Relaxed surfaces of AlCo3Mn2 (P-3m1)

Miller indices refer to the conventional cell with roughly a = 4.0 Å, c = 4.9 Å. A slab's termination, or an adsorbate's site, needn't be the most stable one. Unless it was free, the lattice is the bulk crystal's, which may come from another functional.

A (10-12) slab (5 Al, 15 Co and 10 Mn atoms, net moment 45.3 μB), relaxed in RPBE:
30
Lattice="4.0618 0 0 0 8.6224 0 0 0 22.4836" pbc="T T F"
Mn 0 0.05 7.211
Co 2.031 1.487 7.196
Al 0 2.888 7.163
Co 2.031 4.305 7.233
Mn 0 5.742 7.164
Co 2.031 7.198 7.202
Al 2.031 0.019 9.215
Mn 2.031 2.88 9.185
Co 0 4.316 9.22
Mn 2.031 5.78 9.209
Co 0 7.186 9.182
Co 0 1.484 9.254
Mn 0 0 11.215
Co 2.031 1.453 11.242
Co 2.031 4.303 11.204
Al 0 5.765 11.242
Mn 0 2.907 11.268
Co 2.031 7.226 11.28
Co 0 1.423 13.229
Mn 2.031 0.026 13.298
Al 2.031 2.888 13.268
Co 0 4.344 13.302
Mn 2.031 5.749 13.275
Co 0 7.213 13.264
Al 0 0.018 15.321
Co 2.031 1.42 15.287
Mn 0 2.857 15.273
Co 2.031 4.331 15.282
Mn 0 5.787 15.319
Co 2.031 7.224 15.251

A (10-12) slab with C added as an adsorbate (10 Al, 1 C, 30 Co and 20 Mn atoms, net moment 88.9 μB), relaxed in RPBE with the first 36 atoms held:
61
Lattice="8.1235 0 0 0 8.6224 0 0 0 22.4836" pbc="T T F"
Co 2.031 1.487 5.946
Co 6.093 1.487 5.946
Al 0 2.888 5.913
Al 4.062 2.888 5.913
Mn 0 5.742 5.914
Mn 4.062 5.742 5.914
Mn 0 0.05 5.961
Mn 4.062 0.05 5.961
Co 2.031 4.305 5.983
Co 6.093 4.305 5.983
Co 2.031 7.198 5.952
Co 6.093 7.198 5.952
Mn 2.031 2.88 7.935
Mn 6.093 2.88 7.935
Co 0 7.186 7.932
Co 4.062 7.186 7.932
Al 2.031 0.019 7.965
Al 6.093 0.019 7.965
Co 0 1.484 8.004
Co 4.062 1.484 8.004
Co 0 4.316 7.97
Co 4.062 4.316 7.97
Mn 2.031 5.78 7.959
Mn 6.093 5.78 7.959
Mn 0 0 9.965
Mn 4.062 0 9.965
Co 2.031 1.453 9.992
Co 6.093 1.453 9.992
Mn 0 2.907 10.018
Mn 4.062 2.907 10.018
Co 2.031 4.303 9.954
Co 6.093 4.303 9.954
Al 0 5.765 9.992
Al 4.062 5.765 9.992
Co 2.031 7.226 10.03
Co 6.093 7.226 10.03
Mn 2.03 0.002 11.996
Co 0.01 1.419 12.012
Co 4.049 1.42 12.012
Al 6.091 2.888 12.025
Mn 6.09 5.741 12.018
Mn 2.028 5.777 11.959
Co 4.069 7.214 12.006
Co 8.112 7.214 12.006
Mn 6.091 0.033 12.055
Al 2.029 2.884 12.052
Co 0.009 4.352 12.076
Co 4.047 4.352 12.078
Co 2.026 7.238 13.946
Co 6.087 1.465 14.048
Co 6.09 4.324 14.024
Co 2.027 4.551 13.985
Co 6.088 7.196 13.985
Co 2.025 1.175 14.063
Mn 0.027 2.863 14.082
Mn 4.024 2.86 14.086
Mn 4.071 5.818 14.087
Mn 8.104 5.815 14.087
Al 4.118 8.613 14.099
Al 8.058 8.613 14.098
C 2.024 2.889 14.555

A (10-12) slab with C added as an adsorbate (10 Al, 1 C, 30 Co and 20 Mn atoms, net moment 89 μB), relaxed in RPBE with the first 36 atoms held:
61
Lattice="8.1235 0 0 0 8.6224 0 0 0 22.4836" pbc="T T F"
Co 2.031 1.487 5.946
Co 6.093 1.487 5.946
Al 0 2.888 5.913
Al 4.062 2.888 5.913
Mn 0 5.742 5.914
Mn 4.062 5.742 5.914
Mn 0 0.05 5.961
Mn 4.062 0.05 5.961
Co 2.031 4.305 5.983
Co 6.093 4.305 5.983
Co 2.031 7.198 5.952
Co 6.093 7.198 5.952
Mn 2.031 2.88 7.935
Mn 6.093 2.88 7.935
Co 0 7.186 7.932
Co 4.062 7.186 7.932
Al 2.031 0.019 7.965
Al 6.093 0.019 7.965
Co 0 1.484 8.004
Co 4.062 1.484 8.004
Co 0 4.316 7.97
Co 4.062 4.316 7.97
Mn 2.031 5.78 7.959
Mn 6.093 5.78 7.959
Mn 0 0 9.965
Mn 4.062 0 9.965
Co 2.031 1.453 9.992
Co 6.093 1.453 9.992
Mn 0 2.907 10.018
Mn 4.062 2.907 10.018
Co 2.031 4.303 9.954
Co 6.093 4.303 9.954
Al 0 5.765 9.992
Al 4.062 5.765 9.992
Co 2.031 7.226 10.03
Co 6.093 7.226 10.03
Al 2.03 2.865 11.949
Mn 2.03 0.054 11.987
Co 4.071 1.422 11.976
Co 8.112 1.422 11.976
Al 6.092 2.897 12.014
Mn 6.091 5.748 12.04
Co 0.003 7.226 12.042
Co 4.057 7.227 12.042
Mn 6.092 0.021 12.052
Co 0 4.335 12.077
Co 4.059 4.335 12.078
Mn 2.03 5.756 12.069
Co 2.029 1.414 13.97
Co 6.091 1.445 14.025
Mn 4.079 2.817 14.034
Mn 8.105 2.817 14.034
Co 2.03 4.057 14.014
Co 6.092 4.315 14.046
Co 6.091 7.202 14.014
Co 2.029 7.499 14.021
Al 4.116 0.049 14.115
Al 8.066 0.049 14.113
Mn 0.013 5.791 14.123
Mn 4.045 5.791 14.125
C 2.029 5.765 14.406

A (10-12) slab with O added as an adsorbate (10 Al, 30 Co, 20 Mn and 1 O atoms, net moment 89.5 μB), relaxed in RPBE with the first 36 atoms held:
61
Lattice="8.1235 0 0 0 8.6224 0 0 0 22.4836" pbc="T T F"
Co 2.031 1.487 5.946
Co 6.093 1.487 5.946
Al 0 2.888 5.913
Al 4.062 2.888 5.913
Mn 0 5.742 5.914
Mn 4.062 5.742 5.914
Mn 0 0.05 5.961
Mn 4.062 0.05 5.961
Co 2.031 4.305 5.983
Co 6.093 4.305 5.983
Co 2.031 7.198 5.952
Co 6.093 7.198 5.952
Mn 2.031 2.88 7.935
Mn 6.093 2.88 7.935
Co 0 7.186 7.932
Co 4.062 7.186 7.932
Al 2.031 0.019 7.965
Al 6.093 0.019 7.965
Co 0 1.484 8.004
Co 4.062 1.484 8.004
Co 0 4.316 7.97
Co 4.062 4.316 7.97
Mn 2.031 5.78 7.959
Mn 6.093 5.78 7.959
Mn 0 0 9.965
Mn 4.062 0 9.965
Co 2.031 1.453 9.992
Co 6.093 1.453 9.992
Mn 0 2.907 10.018
Mn 4.062 2.907 10.018
Co 2.031 4.303 9.954
Co 6.093 4.303 9.954
Al 0 5.765 9.992
Al 4.062 5.765 9.992
Co 2.031 7.226 10.03
Co 6.093 7.226 10.03
Mn 2.028 0.029 12.031
Mn 6.097 0.027 12.046
Co 0.001 1.431 11.993
Co 4.064 1.424 11.978
Al 2.031 2.888 12.02
Al 6.098 2.889 12.016
Mn 2.034 5.759 12.012
Mn 6.091 5.75 12.017
Co 0 7.203 12.03
Co 4.065 7.217 12.009
Co 0.001 4.345 12.052
Co 4.057 4.349 12.069
Co 2.032 1.392 14.005
Co 6.108 1.435 14.02
Mn 4.067 2.856 14.028
Co 2.042 4.346 14.016
Co 6.075 4.345 14.014
Co 2.029 7.248 13.967
Co 6.109 7.211 13.989
Al 4.083 0.018 14.067
Al 8.113 0.018 14.084
Mn 0.009 2.842 14.084
Mn 0.009 5.808 14.12
Mn 4.065 5.8 14.073
O 0.533 4.32 15.139

A (10-12) slab with O added as an adsorbate (10 Al, 30 Co, 20 Mn and 1 O atoms, net moment 90.1 μB), relaxed in RPBE with the first 36 atoms held:
61
Lattice="8.1235 0 0 0 8.6224 0 0 0 22.4836" pbc="T T F"
Co 2.031 1.487 5.946
Co 6.093 1.487 5.946
Al 0 2.888 5.913
Al 4.062 2.888 5.913
Mn 0 5.742 5.914
Mn 4.062 5.742 5.914
Mn 0 0.05 5.961
Mn 4.062 0.05 5.961
Co 2.031 4.305 5.983
Co 6.093 4.305 5.983
Co 2.031 7.198 5.952
Co 6.093 7.198 5.952
Mn 2.031 2.88 7.935
Mn 6.093 2.88 7.935
Co 0 7.186 7.932
Co 4.062 7.186 7.932
Al 2.031 0.019 7.965
Al 6.093 0.019 7.965
Co 0 1.484 8.004
Co 4.062 1.484 8.004
Co 0 4.316 7.97
Co 4.062 4.316 7.97
Mn 2.031 5.78 7.959
Mn 6.093 5.78 7.959
Mn 0 0 9.965
Mn 4.062 0 9.965
Co 2.031 1.453 9.992
Co 6.093 1.453 9.992
Mn 0 2.907 10.018
Mn 4.062 2.907 10.018
Co 2.031 4.303 9.954
Co 6.093 4.303 9.954
Al 0 5.765 9.992
Al 4.062 5.765 9.992
Co 2.031 7.226 10.03
Co 6.093 7.226 10.03
Mn 2.033 0.029 12.034
Mn 6.091 0.029 12.034
Co 0 1.42 11.972
Co 4.062 1.43 11.982
Al 2.027 2.897 12.029
Al 6.097 2.897 12.029
Co 0 4.347 12.043
Mn 2.03 5.748 12.024
Mn 6.093 5.748 12.024
Co 0 7.216 12.013
Co 4.062 7.212 12.015
Co 4.062 4.351 12.082
Co 2.026 1.409 14.009
Co 6.097 1.409 14.009
Mn 0 2.787 14.049
Mn 4.062 2.868 14.039
Co 2.023 7.239 13.976
Co 6.101 7.239 13.976
Al 0 0.021 14.08
Al 4.062 0.019 14.068
Co 1.961 4.346 14.068
Co 6.162 4.346 14.068
Mn 4.062 5.794 14.085
Mn 0 5.872 14.088
O 0 4.327 15.112

A (10-12) slab (10 Al, 30 Co and 20 Mn atoms, net moment 91.1 μB), relaxed in RPBE with the first 36 atoms held:
60
Lattice="8.1235 0 0 0 8.6224 0 0 0 22.4836" pbc="T T F"
Co 2.031 1.487 5.946
Co 6.093 1.487 5.946
Al 0 2.888 5.913
Al 4.062 2.888 5.913
Mn 0 5.742 5.914
Mn 4.062 5.742 5.914
Mn 0 0.05 5.961
Mn 4.062 0.05 5.961
Co 2.031 4.305 5.983
Co 6.093 4.305 5.983
Co 2.031 7.198 5.952
Co 6.093 7.198 5.952
Mn 2.031 2.88 7.935
Mn 6.093 2.88 7.935
Co 0 7.186 7.932
Co 4.062 7.186 7.932
Al 2.031 0.019 7.965
Al 6.093 0.019 7.965
Co 0 1.484 8.004
Co 4.062 1.484 8.004
Co 0 4.316 7.97
Co 4.062 4.316 7.97
Mn 2.031 5.78 7.959
Mn 6.093 5.78 7.959
Mn 0 0 9.965
Mn 4.062 0 9.965
Co 2.031 1.453 9.992
Co 6.093 1.453 9.992
Mn 0 2.907 10.018
Mn 4.062 2.907 10.018
Co 2.031 4.303 9.954
Co 6.093 4.303 9.954
Al 0 5.765 9.992
Al 4.062 5.765 9.992
Co 2.031 7.226 10.03
Co 6.093 7.226 10.03
Mn 2.031 0.026 12.048
Mn 6.093 0.026 12.048
Co 0 1.425 11.978
Co 4.062 1.424 11.978
Al 2.031 2.888 12.02
Al 6.093 2.888 12.02
Mn 2.031 5.749 12.025
Mn 6.093 5.749 12.024
Co 0.001 7.214 12.011
Co 4.062 7.214 12.011
Co 0 4.344 12.053
Co 4.062 4.344 12.05
Co 2.032 1.418 14.04
Co 6.092 1.417 14.04
Mn 0.001 2.857 14.024
Mn 4.062 2.859 14.023
Co 2.033 4.332 14.03
Co 6.092 4.332 14.029
Co 2.032 7.227 14.005
Co 6.092 7.227 14.004
Al 0.001 0.019 14.066
Al 4.062 0.019 14.065
Mn 0 5.791 14.069
Mn 4.062 5.788 14.068
